Relaxed structures from a DFT study of these cases:
- a regular C-C bond with added 2 H near the interface of SiO2 on the polar faces of 4H-SiC (model 4)
- a regular C-C bond near the interface of SiO2 on the polar faces of 4H-SiC (model 4)

They can include metastable forms and reference structures, such as a clean host or a free molecule. Learned potentials proposed many of the starting structures, and made any amorphous part.

A periodic cell (C92H10O62Si118, charge -2), relaxed in r2SCAN:
282
Lattice="11.0972 0 0 -0.4268 11.089 0 -0.2095 -0.4619 25.8273" pbc="T T T"
C 8.881 4.113 0.636
C 10.21 9.208 0.55
C 1.641 0.386 0.7
C 9.734 1.116 0.709
C 6.709 1.909 0.678
C 0.759 3.322 0.697
C -0.05 6.274 0.747
C 7.173 9.955 0.688
C 4.177 10.659 0.73
C 3.765 2.569 0.814
C 5.918 4.71 0.798
C 2.941 5.528 0.764
C 8.041 7.027 0.78
C 5.068 7.73 0.813
C 2.178 8.554 0.753
Si 6.311 0.144 1.258
Si 0.347 1.602 1.342
Si 8.448 2.364 1.298
Si 10.592 4.565 1.336
Si 1.674 6.782 1.299
Si 9.765 7.514 1.309
Si 0.802 9.741 1.311
Si 8.916 10.454 1.263
Si 3.345 0.837 1.372
Si 2.476 3.812 1.351
Si 7.623 5.3 1.368
Si 4.64 6.001 1.357
Si 6.766 8.231 1.386
Si 5.441 3.052 1.51
Si 3.837 8.962 1.508
C 6.344 0.124 3.185
C 0.36 1.596 3.224
C 8.467 2.346 3.2
C 2.486 3.81 3.241
C 10.602 4.556 3.22
C 7.621 5.292 3.249
C 1.655 6.79 3.204
C 9.76 7.521 3.209
C 0.791 9.723 3.207
C 8.908 10.458 3.177
C 3.35 0.843 3.252
C 5.473 3.057 3.336
C 4.651 6.014 3.251
C 6.77 8.251 3.26
C 3.804 8.979 3.333
Si 9.746 1.103 3.843
Si -0.057 6.289 3.848
Si 1.639 0.36 3.868
Si 6.775 1.831 3.885
Si 3.755 2.571 3.91
Si 0.78 3.323 3.869
Si 8.904 4.061 3.866
Si 5.92 4.796 3.91
Si 2.925 5.542 3.859
Si 8.057 7.021 3.877
Si 5.079 7.738 3.917
Si 2.071 8.495 3.884
Si 10.179 9.236 3.853
Si 7.196 9.982 3.851
Si 4.223 10.719 3.89
C 1.64 0.364 5.745
C 9.745 1.104 5.729
C 0.782 3.322 5.742
C 8.908 4.059 5.736
C 2.92 5.547 5.731
C -0.063 6.284 5.733
C 10.177 9.242 5.736
C 7.192 9.983 5.737
C 6.774 1.837 5.758
C 3.769 2.577 5.769
C 5.92 4.8 5.77
C 8.051 7.019 5.753
C 5.066 7.752 5.778
C 2.065 8.501 5.757
C 4.215 10.716 5.754
Si 8.046 0.61 6.411
Si 5.062 1.342 6.407
Si 2.061 2.095 6.404
Si 10.176 2.826 6.395
Si 7.21 3.567 6.4
Si 4.199 4.313 6.386
Si 1.216 5.047 6.379
Si 9.329 5.782 6.387
Si 6.341 6.523 6.418
Si 3.35 7.263 6.398
Si 0.357 8.009 6.391
Si 8.468 8.751 6.389
Si 5.491 9.486 6.41
Si 2.503 10.229 6.396
Si 10.6 10.969 6.385
C 4.184 4.326 8.239
C 11.027 -0.112 8.267
C 8.03 0.621 8.285
C 5.053 1.312 8.267
C 2.072 2.108 8.269
C 10.178 2.824 8.289
C 7.241 3.58 8.261
C 1.212 5.048 8.259
C 9.326 5.787 8.274
C 6.327 6.518 8.281
C 3.346 7.268 8.28
C 0.356 8.011 8.277
C 8.463 8.754 8.274
C 5.486 9.483 8.304
C 2.499 10.229 8.281
Si 1.649 0.393 8.896
Si 9.724 1.1 8.927
Si 3.838 2.599 8.918
Si 0.79 3.326 8.917
Si 8.913 4.063 8.931
Si 5.898 4.728 8.923
Si 2.925 5.529 8.891
Si -0.063 6.272 8.896
Si 8.025 7.015 8.892
Si 5.058 7.753 8.926
Si 2.072 8.505 8.907
Si 10.169 9.259 8.896
Si 7.192 9.998 8.936
Si 4.205 10.714 8.943
Si 6.712 1.906 8.955
C 1.647 0.392 10.756
C 9.732 1.091 10.822
C 3.715 2.563 10.798
Si 5.487 3.083 10.759
C 0.768 3.339 10.804
C 8.911 4.07 10.841
C 5.93 4.879 10.809
C 2.934 5.511 10.765
C -0.054 6.271 10.766
C 8.039 7.028 10.758
C 5.041 7.775 10.823
C 2.072 8.502 10.782
C 10.177 9.263 10.767
C 7.193 9.984 10.84
C 6.827 1.809 10.863
C 4.204 10.723 10.86
Si 9.762 7.523 11.328
Si 0.344 1.599 11.401
Si 2.487 3.781 11.449
Si 7.62 5.311 11.43
Si 4.625 6.036 11.428
Si 1.666 6.751 11.373
Si 6.765 8.257 11.43
Si 0.796 9.767 11.381
Si 6.351 0.136 11.512
Si 3.337 0.883 11.471
Si 8.49 2.346 11.506
Si 10.617 4.579 11.517
Si 3.752 8.995 11.492
Si 8.899 10.451 11.507
H 4.98 2.819 13.007
C 9.767 7.519 13.143
C 0.286 1.579 13.237
C 1.715 6.695 13.217
C 0.816 9.801 13.219
C 2.512 3.69 13.321
C 7.628 5.329 13.308
C 4.621 6.025 13.306
C 6.773 8.248 13.328
C 6.361 0.146 13.419
C 3.331 0.956 13.358
C 8.533 2.372 13.427
C 10.638 4.606 13.523
C 3.734 9.004 13.465
C 8.904 10.402 13.53
Si 8.129 7.049 13.814
Si 1.639 0.491 13.91
C 5.595 3.085 13.86
Si 2.94 5.423 13.881
Si 0.009 6.463 13.937
Si 5.071 7.736 13.941
Si 1.885 8.444 13.934
Si 10.353 9.105 13.939
Si 9.779 1.083 13.988
Si 0.858 3.203 13.995
Si 8.892 4.144 14.044
Si 5.934 4.882 13.969
Si 4.175 10.799 13.991
Si 6.903 1.833 14.107
C 2.827 2.305 14.062
Si 7.137 9.938 14.062
H 4.93 2.939 14.711
H 3.284 2.454 15.035
C 0.37 8.006 15.164
O 8.427 7.036 15.44
O 2.873 5.413 15.527
O 1.399 0.403 15.564
O 9.988 1.133 15.64
O 5.779 5.083 15.599
O 5.316 7.625 15.585
O 4.259 10.697 15.649
O 7.184 1.787 15.735
O 0.677 3.04 15.662
O 8.58 4.404 15.68
O 6.785 9.863 15.708
Si 0.379 1.521 16.184
H 0.373 8.07 16.245
Si 8.449 5.814 16.503
Si 5.642 6.365 16.569
Si 5.464 10.199 16.615
Si 2.95 5.514 17.12
Si 6.819 1.782 17.285
O 9.793 5.792 17.409
O 7.081 6.193 17.377
O 5.615 2.838 17.544
O 4.316 6.335 17.522
O 6.266 0.317 17.632
O 1.486 6.094 17.555
O 0.479 1.464 17.786
O 4.895 9.172 17.778
O 3.283 4.119 17.886
Si 0.006 6.226 18.219
O 8.059 1.972 18.325
Si 4.556 3.422 18.608
O -0.301 7.782 18.592
O 10.505 10.395 19.206
Si 0.248 0.889 19.256
Si 4.605 9.626 19.313
O 3.947 -0.269 19.443
O 3.835 2.284 19.466
O 0.068 5.261 19.55
O 5.478 4.301 19.642
Si 0.004 8.962 19.645
O 1.603 9.038 19.804
O 10.162 1.783 19.932
Si 8.545 1.961 19.875
O 5.967 10.03 20.033
O 1.63 0.972 20.099
Si 3.245 0.983 20.165
O 2.28 6.489 20.247
O 4.055 8.387 20.22
O 7.974 3.378 20.468
Si 2.555 8.04 20.646
Si 1.108 5.47 20.749
O 7.994 0.757 20.826
Si 6.472 3.887 20.86
O 8.253 9.252 20.945
O -0.509 8.48 21.11
Si 7.08 10.338 21.115
O 1.837 4.166 21.388
O 5.815 2.604 21.587
O 3.669 1.083 21.741
O 8.585 6.735 21.734
Si 9.162 8.246 21.807
O 6.536 5.144 21.876
O 0.417 6.176 22.035
O 2.166 8.214 22.228
Si 4.585 2.161 22.511
O 6.562 10.057 22.625
Si 7.492 6.096 22.754
O 3.794 3.507 22.95
Si 2.452 4.369 22.894
Si 1.403 7.024 23.042
O 2.626 5.946 23.31
O 6.633 7.364 23.378
O 9.183 8.554 23.412
Si 6.244 8.93 23.746
O 5.211 1.533 23.874
O 8.241 5.162 23.886
O 4.635 9.022 23.943
O 7.653 2.54 24.039
O 2.967 -0.349 24.13
O 0.994 1.425 24.096
O 10.118 3.241 24.08
O 1.465 3.918 24.061
O -0.019 10.052 24.064
O 0.326 7.461 24.171
Si 10.373 8.676 24.521
Si 8.653 3.718 24.579
Si 1.471 -0.002 24.677
Si 0.471 2.838 24.685
Si 6.273 2.268 24.859
Si 3.463 9.622 24.871
O 7.037 9.446 25.06
O 5.744 3.831 25.203
O 2.445 8.327 25.186
H 9.53 0.661 25.437
H 3.619 2.119 25.549
H 2.769 5.077 25.502
H -0.267 5.795 25.481
H 7.792 6.572 25.518
H 4.803 7.273 25.548

A periodic cell (C92H10O62Si118, charge -1, net moment 1 μB), relaxed in r2SCAN:
282
Lattice="11.0972 0 0 -0.4268 11.089 0 -0.2095 -0.4619 25.8273" pbc="T T T"
C 8.881 4.113 0.638
C 10.207 9.209 0.551
C 1.64 0.386 0.701
C 9.732 1.116 0.712
C 6.709 1.91 0.681
C 0.758 3.322 0.699
C 7.172 9.955 0.69
C 4.175 10.659 0.732
C 3.764 2.569 0.817
C 5.916 4.71 0.8
C 2.94 5.528 0.767
C -0.051 6.274 0.75
C 8.039 7.027 0.783
C 5.066 7.731 0.816
C 2.176 8.554 0.754
Si 6.31 0.145 1.256
Si 0.346 1.602 1.341
Si 8.446 2.365 1.297
Si 2.474 3.811 1.35
Si 10.591 4.564 1.335
Si 1.672 6.782 1.298
Si 9.763 7.514 1.308
Si 0.8 9.741 1.309
Si 8.914 10.454 1.262
Si 3.343 0.837 1.371
Si 7.622 5.299 1.367
Si 4.638 6.001 1.356
Si 6.764 8.231 1.386
Si 5.439 3.051 1.51
Si 3.835 8.963 1.507
C 6.342 0.124 3.187
C 0.358 1.596 3.226
C 8.465 2.346 3.203
C 2.484 3.81 3.244
C 10.6 4.556 3.223
C 1.653 6.789 3.207
C 9.757 7.521 3.211
C 0.788 9.722 3.208
C 8.905 10.458 3.179
C 3.348 0.842 3.255
C 5.47 3.057 3.338
C 7.619 5.291 3.252
C 4.648 6.014 3.253
C 6.768 8.252 3.263
C 3.801 8.979 3.335
Si 9.743 1.102 3.841
Si -0.06 6.289 3.845
Si 7.193 9.982 3.849
Si 1.636 0.36 3.866
Si 6.773 1.83 3.883
Si 3.753 2.571 3.908
Si 0.778 3.323 3.867
Si 8.901 4.061 3.864
Si 5.918 4.796 3.907
Si 2.922 5.542 3.857
Si 8.054 7.021 3.874
Si 5.076 7.738 3.914
Si 2.068 8.495 3.881
Si 10.177 9.236 3.85
Si 4.22 10.719 3.888
C 1.637 0.363 5.748
C 9.742 1.103 5.733
C 0.778 3.321 5.746
C 8.904 4.058 5.739
C 2.916 5.546 5.733
C -0.066 6.284 5.735
C 10.173 9.242 5.738
C 7.188 9.984 5.741
C 6.771 1.836 5.762
C 3.766 2.576 5.772
C 5.917 4.8 5.772
C 8.047 7.019 5.755
C 5.062 7.752 5.781
C 2.062 8.5 5.76
C 4.212 10.716 5.757
Si 8.043 0.61 6.41
Si 5.059 1.341 6.405
Si 2.058 2.095 6.401
Si 10.172 2.825 6.392
Si 7.205 3.566 6.396
Si 4.195 4.312 6.383
Si 1.212 5.047 6.375
Si 9.325 5.782 6.383
Si 6.337 6.523 6.414
Si 3.347 7.262 6.394
Si 0.354 8.008 6.385
Si 8.463 8.751 6.384
Si 5.487 9.486 6.408
Si 2.5 10.228 6.392
Si 10.596 10.969 6.381
C 4.181 4.325 8.242
C 11.023 -0.112 8.27
C 8.029 0.621 8.292
C 5.05 1.311 8.272
C 2.069 2.107 8.273
C 10.174 2.824 8.293
C 7.234 3.58 8.263
C 1.208 5.048 8.262
C 9.32 5.788 8.275
C 6.322 6.519 8.282
C 3.342 7.264 8.284
C 0.351 8.011 8.277
C 8.457 8.754 8.275
C 5.482 9.483 8.309
C 2.496 10.228 8.285
Si 1.645 0.391 8.888
Si 9.724 1.1 8.928
Si 3.835 2.598 8.913
Si 0.785 3.326 8.91
Si 8.906 4.063 8.923
Si 5.894 4.736 8.916
Si 2.921 5.526 8.888
Si -0.069 6.273 8.887
Si 8.019 7.016 8.886
Si 5.053 7.752 8.923
Si 2.068 8.501 8.899
Si 10.162 9.258 8.886
Si 7.188 9.998 8.934
Si 4.2 10.713 8.94
Si 6.713 1.901 8.952
C 1.64 0.386 10.759
C 9.735 1.092 10.838
C 3.711 2.562 10.803
Si 5.486 3.083 10.753
C 0.759 3.339 10.81
C 8.9 4.071 10.84
C 5.923 4.878 10.809
C 2.928 5.504 10.773
C -0.06 6.274 10.764
C 8.03 7.029 10.758
C 5.034 7.774 10.827
C 2.068 8.495 10.781
C 10.167 9.262 10.764
C 7.187 9.985 10.845
C 6.824 1.81 10.869
C 4.198 10.724 10.87
Si 9.75 7.523 11.32
Si 0.346 1.6 11.404
Si 2.478 3.774 11.435
Si 7.61 5.314 11.425
Si 4.62 6.034 11.427
Si 1.659 6.745 11.37
Si 6.758 8.257 11.43
Si 0.787 9.752 11.352
Si 6.347 0.138 11.513
Si 3.327 0.882 11.453
Si 8.486 2.347 11.506
Si 10.6 4.586 11.488
Si 3.746 8.993 11.488
Si 8.893 10.451 11.504
H 5.05 2.833 13.004
C 9.757 7.52 13.139
C 1.705 6.68 13.222
C 0.805 9.762 13.196
C 0.33 1.59 13.268
C 2.489 3.646 13.342
C 7.621 5.338 13.305
C 4.609 6.016 13.31
C 6.763 8.25 13.331
C 6.346 0.152 13.425
C 3.285 0.978 13.375
C 8.547 2.372 13.432
C 10.608 4.632 13.509
C 3.72 9.003 13.471
C 8.902 10.408 13.539
Si 8.119 7.053 13.817
Si 1.593 0.359 13.875
C 5.632 3.094 13.881
Si 2.935 5.423 13.902
Si -0.004 6.481 13.939
Si 5.064 7.734 13.948
Si 1.889 8.421 13.939
Si 10.328 9.095 13.942
Si 9.789 1.087 13.999
C 3.081 2.378 13.967
Si 0.749 3.289 13.972
Si 8.863 4.15 14.048
Si 5.938 4.894 13.983
Si 4.171 10.79 14.012
Si 6.923 1.826 14.125
Si 7.125 9.939 14.072
H 4.976 2.944 14.737
H 3.204 2.43 15.044
C 0.363 8.013 15.165
O 8.431 7.039 15.438
O 1.451 0.42 15.531
O 2.868 5.401 15.538
O 10.028 1.147 15.645
O 0.763 3.025 15.623
O 5.777 5.097 15.607
O 5.305 7.63 15.588
O 7.211 1.774 15.744
O 8.575 4.412 15.68
O 6.777 9.863 15.713
O 4.251 10.692 15.662
Si 0.423 1.521 16.179
H 0.362 8.068 16.247
Si 8.449 5.824 16.514
Si 5.637 6.377 16.584
Si 5.461 10.197 16.635
Si 2.947 5.513 17.138
Si 6.824 1.783 17.295
O 9.798 5.792 17.403
O 7.081 6.208 17.379
O 5.617 2.841 17.523
O 4.309 6.344 17.527
O 6.261 0.322 17.635
O 1.479 6.089 17.551
O 0.539 1.466 17.771
O 4.905 9.166 17.791
O 3.293 4.116 17.886
Si 0.004 6.229 18.231
O 8.062 1.974 18.328
Si 4.569 3.417 18.61
O -0.299 7.789 18.581
Si 0.27 0.893 19.248
O 10.523 10.401 19.183
Si 4.608 9.623 19.329
O 3.944 -0.277 19.434
O 3.851 2.273 19.455
O 5.498 4.294 19.633
O 0.064 5.264 19.555
Si 0.01 8.966 19.642
O 1.609 9.033 19.801
O 10.18 1.793 19.898
Si 8.56 1.963 19.877
O 5.964 10.051 20.042
O 1.642 0.977 20.1
Si 3.257 0.979 20.166
O 2.276 6.487 20.243
O 4.059 8.382 20.23
O 7.99 3.378 20.469
Si 2.555 8.036 20.652
O 8.024 0.753 20.826
Si 1.106 5.471 20.758
Si 6.486 3.884 20.863
O 8.247 9.242 20.938
O -0.511 8.485 21.101
Si 7.088 10.34 21.12
O 1.833 4.164 21.39
O 5.827 2.598 21.581
O 3.683 1.079 21.738
O 8.59 6.731 21.731
Si 9.162 8.243 21.804
O 6.541 5.142 21.874
O 0.415 6.181 22.038
O 2.164 8.213 22.231
Si 4.595 2.161 22.509
O 6.571 10.063 22.63
Si 7.495 6.098 22.754
O 3.804 3.509 22.936
Si 2.458 4.366 22.894
Si 1.403 7.023 23.049
O 2.625 5.944 23.31
O 6.636 7.367 23.373
O 9.186 8.553 23.408
Si 6.247 8.931 23.747
O 5.216 1.535 23.875
O 8.24 5.166 23.89
O 4.638 9.026 23.943
O 7.656 2.542 24.041
O 2.968 -0.347 24.132
O 0.986 1.422 24.098
O 10.123 3.251 24.082
O 1.479 3.909 24.066
O -0.018 10.049 24.065
O 0.326 7.458 24.178
Si 10.372 8.674 24.521
Si 8.655 3.722 24.58
Si 1.47 -0.003 24.676
Si 0.472 2.838 24.685
Si 6.276 2.27 24.86
Si 3.463 9.623 24.87
O 7.041 9.443 25.063
O 5.742 3.831 25.206
O 2.446 8.326 25.187
H 9.528 0.661 25.439
H 2.767 5.077 25.505
H -0.269 5.795 25.483
H 7.789 6.572 25.52
H 3.619 2.119 25.551
H 4.802 7.274 25.551

A periodic cell (C92H10O62Si118), relaxed in r2SCAN:
282
Lattice="11.0972 0 0 -0.4268 11.089 0 -0.2095 -0.4619 25.8273" pbc="T T T"
C 8.887 4.122 0.64
C 10.218 9.215 0.551
C 1.648 0.394 0.707
C 9.742 1.124 0.714
C 6.715 1.919 0.684
C 0.765 3.33 0.708
C 7.179 9.966 0.678
C 4.183 10.668 0.737
C 3.771 2.577 0.826
C 5.924 4.717 0.806
C 2.949 5.535 0.775
C -0.04 6.28 0.757
C 8.05 7.033 0.784
C 5.073 7.738 0.821
C 2.185 8.562 0.762
Si 6.318 0.154 1.252
Si 0.355 1.609 1.342
Si 8.454 2.373 1.293
Si 10.597 4.57 1.338
Si 1.684 6.789 1.302
Si 9.774 7.521 1.305
Si 0.808 9.749 1.309
Si 8.923 10.46 1.252
Si 3.352 0.844 1.373
Si 2.482 3.819 1.353
Si 7.631 5.306 1.367
Si 4.647 6.008 1.359
Si 6.774 8.24 1.376
Si 5.448 3.059 1.513
Si 3.845 8.973 1.511
C 6.353 0.131 3.192
C 0.37 1.601 3.231
C 8.475 2.352 3.207
C 10.609 4.56 3.232
C 1.668 6.793 3.218
C 9.771 7.527 3.213
C 0.801 9.729 3.213
C 8.917 10.464 3.177
C 3.36 0.85 3.263
C 5.481 3.063 3.346
C 2.496 3.816 3.253
C 7.629 5.297 3.257
C 4.66 6.021 3.261
C 6.78 8.259 3.26
C 3.814 8.991 3.345
Si 9.756 1.107 3.834
Si -0.047 6.294 3.844
Si 10.19 9.242 3.844
Si 7.206 9.988 3.841
Si 1.649 0.366 3.866
Si 6.784 1.836 3.881
Si 3.764 2.577 3.91
Si 0.789 3.327 3.868
Si 8.909 4.065 3.867
Si 5.929 4.802 3.907
Si 2.937 5.545 3.864
Si 8.067 7.028 3.866
Si 5.089 7.747 3.911
Si 2.082 8.502 3.882
Si 4.234 10.731 3.893
C 9.759 1.107 5.734
C -0.051 6.287 5.738
C 10.19 9.247 5.737
C 7.203 9.987 5.739
C 1.654 0.37 5.756
C 6.784 1.84 5.77
C 3.781 2.582 5.784
C 0.794 3.323 5.755
C 8.913 4.06 5.754
C 5.93 4.805 5.782
C 2.936 5.545 5.753
C 8.062 7.025 5.753
C 5.077 7.76 5.784
C 2.078 8.505 5.765
C 4.227 10.73 5.776
Si 8.063 0.611 6.391
Si 5.074 1.357 6.416
Si 2.075 2.099 6.402
Si 10.188 2.827 6.391
Si 7.212 3.568 6.4
Si 4.215 4.31 6.395
Si 1.226 5.05 6.377
Si 9.34 5.788 6.378
Si 6.354 6.532 6.399
Si 3.362 7.267 6.396
Si 0.37 8.012 6.382
Si 8.481 8.756 6.374
Si 5.502 9.494 6.405
Si 2.514 10.232 6.395
Si 10.615 10.971 6.377
C -0.05 -0.11 8.271
C 8.063 0.61 8.283
C 5.077 1.354 8.315
C 2.085 2.108 8.296
C 10.19 2.825 8.295
C 7.214 3.57 8.293
C 4.221 4.306 8.279
C 1.226 5.047 8.266
C 9.335 5.788 8.27
C 6.343 6.539 8.278
C 3.36 7.262 8.287
C 0.369 8.013 8.276
C 8.477 8.758 8.267
C 5.496 9.496 8.31
C 2.514 10.233 8.29
Si 1.661 0.385 8.903
Si 9.759 1.098 8.926
Si 6.795 1.841 8.919
Si 3.798 2.59 8.931
Si 0.796 3.335 8.924
Si 8.921 4.066 8.922
Si 5.928 4.811 8.892
Si 2.935 5.523 8.899
Si -0.052 6.276 8.884
Si 8.049 7.029 8.879
Si 5.062 7.768 8.922
Si 2.085 8.501 8.9
Si 10.183 9.258 8.884
Si 7.209 9.986 8.93
Si 4.212 10.721 8.954
C 8.044 7.036 10.745
C 1.667 0.398 10.775
C 9.752 1.089 10.828
C 6.811 1.838 10.799
C 3.826 2.591 10.831
C 0.792 3.337 10.822
C 8.925 4.074 10.825
C 5.932 4.821 10.759
C 2.935 5.5 10.776
C -0.047 6.277 10.758
C 5.052 7.769 10.818
C 2.083 8.495 10.78
C 10.185 9.264 10.759
C 7.203 9.989 10.833
C 4.204 10.72 10.874
Si 9.765 7.525 11.32
Si 0.359 1.601 11.416
Si 5.566 3.095 11.4
Si 7.63 5.318 11.398
Si 4.628 6.026 11.399
Si 1.669 6.747 11.371
Si 6.772 8.261 11.427
Si 0.805 9.753 11.356
Si 6.352 0.136 11.482
Si 3.357 0.898 11.488
Si 8.506 2.348 11.471
Si 2.516 3.769 11.47
Si 10.622 4.591 11.485
Si 3.759 8.984 11.495
Si 8.909 10.447 11.503
C 9.758 7.523 13.135
C 1.702 6.682 13.217
C 0.805 9.752 13.195
C 0.327 1.589 13.274
C 5.742 3.144 13.25
C 7.624 5.351 13.277
C 4.601 6.012 13.272
C 6.769 8.253 13.32
C 6.338 0.156 13.387
C 3.274 0.958 13.423
C 8.543 2.362 13.392
C 2.473 3.651 13.395
H 4.751 2.845 13.508
C 10.6 4.638 13.481
C 3.73 8.986 13.475
C 8.9 10.404 13.523
Si 8.122 7.054 13.818
Si 1.573 0.335 13.883
Si 5.925 4.855 13.874
Si 2.925 5.429 13.905
Si -0.006 6.484 13.935
Si 5.078 7.707 13.936
Si 1.892 8.415 13.944
Si 10.327 9.092 13.943
Si 9.768 1.083 13.985
Si 6.86 1.876 13.993
Si 0.714 3.301 13.974
Si 8.859 4.142 14.003
Si 4.166 10.777 14.004
Si 7.116 9.947 14.056
C 3.118 2.383 14.168
H 3.998 2.658 14.744
H 2.473 2.195 15.018
C 0.361 8.01 15.165
O 8.442 7.005 15.436
O 1.358 0.399 15.533
O 5.7 4.914 15.504
O 2.835 5.42 15.536
O 9.94 1.142 15.636
O 6.962 1.933 15.632
O 0.659 3.022 15.624
O 8.598 4.368 15.63
O 5.357 7.504 15.553
O 4.239 10.7 15.645
O 6.749 9.865 15.686
Si 0.332 1.509 16.186
H 0.359 8.057 16.247
Si 8.464 5.761 16.483
Si 5.621 6.206 16.507
Si 5.449 10.225 16.624
Si 2.906 5.497 17.143
Si 6.743 1.862 17.229
O 7.056 6.034 17.299
O 9.795 5.741 17.388
O 1.454 6.114 17.546
O 4.326 6.249 17.488
O 6.271 0.369 17.581
O 5.528 2.874 17.557
O 0.487 1.453 17.768
O 4.865 9.197 17.757
O 3.186 4.102 17.916
O 8.027 2.053 18.218
Si -0.022 6.211 18.237
Si 4.478 3.428 18.648
O -0.363 7.762 18.582
Si 0.219 0.874 19.247
O 10.484 10.381 19.164
Si 4.58 9.604 19.314
O 3.936 -0.281 19.472
O 3.779 2.265 19.477
O 0.045 5.236 19.551
Si -0.023 8.95 19.627
O 5.396 4.314 19.671
Si 8.491 1.981 19.788
O 1.58 9.004 19.751
O 10.108 1.777 19.856
O 5.966 9.964 20.003
O 1.591 0.947 20.104
Si 3.209 0.964 20.191
O 2.247 6.462 20.231
O 4.025 8.346 20.18
O 7.919 3.387 20.402
Si 2.524 8.016 20.618
O 7.922 0.766 20.716
Si 1.083 5.448 20.758
Si 6.434 3.894 20.859
O 8.272 9.294 20.944
O -0.513 8.481 21.101
Si 7.064 10.344 21.081
O 1.814 4.149 21.402
O 5.797 2.601 21.588
O 8.567 6.757 21.721
O 3.639 1.084 21.761
Si 9.156 8.263 21.803
O 6.532 5.145 21.875
O 0.394 6.17 22.035
O 2.142 8.212 22.197
Si 4.57 2.161 22.52
O 6.549 10.075 22.599
Si 7.485 6.109 22.747
Si 2.447 4.373 22.9
O 3.788 3.511 22.958
Si 1.39 7.024 23.026
O 2.618 5.955 23.295
O 6.633 7.381 23.376
O 9.187 8.562 23.41
Si 6.246 8.95 23.732
O 5.207 1.54 23.883
O 8.238 5.177 23.883
O 4.639 9.035 23.946
O 7.655 2.551 24.043
O 2.971 -0.341 24.139
O 0.999 1.437 24.105
O 10.122 3.255 24.088
O 1.471 3.936 24.085
O -0.018 10.064 24.071
O 0.334 7.471 24.171
Si 10.379 8.683 24.514
Si 8.654 3.734 24.574
Si 1.475 0.009 24.678
Si 0.474 2.85 24.69
Si 6.274 2.278 24.858
Si 3.468 9.63 24.874
O 7.04 9.472 25.049
O 5.744 3.839 25.214
O 2.455 8.333 25.199
H 9.54 0.674 25.441
H 2.776 5.083 25.512
H -0.251 5.801 25.49
H 7.802 6.572 25.521
H 3.627 2.127 25.559
H 4.803 7.282 25.556
